Relaxed structures: Fm-3m Xe(111) on P2/c YTaO4(010)

5 cells of Xe(111) on 3 of YTaO4(010), with [1-21] along [10-1]; the film is strained by +3.9% and −4.4% in the plane and +0.4% along its normal. The learned potential PET-MAD placed the film on the substrate, for up to three pairs of terminations. DFT then relaxed up to 6 Å on each side of the interface, with the rest of the substrate held and the rest of the film rigid, and the same atoms of each slab alone.

The strained slab of Fm-3m Xe(111) alone (Xe30), relaxed in r2SCAN+rVV10:
30
Lattice="5.7097 5.2583 0 -9.615 5.2583 0 0 0 32" pbc="T T F"
Xe -3.396 2.494 7.037
Xe 0.806 3.546 7.035
Xe -6.113 5.643 7.029
Xe -1.899 6.701 7.034
Xe -4.604 9.852 7.03
Xe 1.042 1.012 10.645
Xe -1.661 4.165 10.636
Xe 2.547 5.213 10.642
Xe -4.365 7.315 10.638
Xe -0.157 8.372 10.634
Xe -1.395 1.659 14.226
Xe 2.812 2.71 14.226
Xe -4.099 4.814 14.226
Xe 0.108 5.865 14.226
Xe -2.596 9.02 14.226
Xe -3.698 2.36 17.772
Xe 0.509 3.411 17.772
Xe 4.716 4.463 17.772
Xe -6.402 5.515 17.772
Xe -2.195 6.566 17.772
Xe 0.745 0.892 21.354
Xe -1.959 4.046 21.354
Xe 2.248 5.098 21.354
Xe -4.663 7.202 21.354
Xe -0.456 8.253 21.354
Xe -1.719 1.547 24.971
Xe 2.487 2.599 24.971
Xe -4.423 4.702 24.971
Xe -0.217 5.753 24.971
Xe -2.921 8.909 24.971
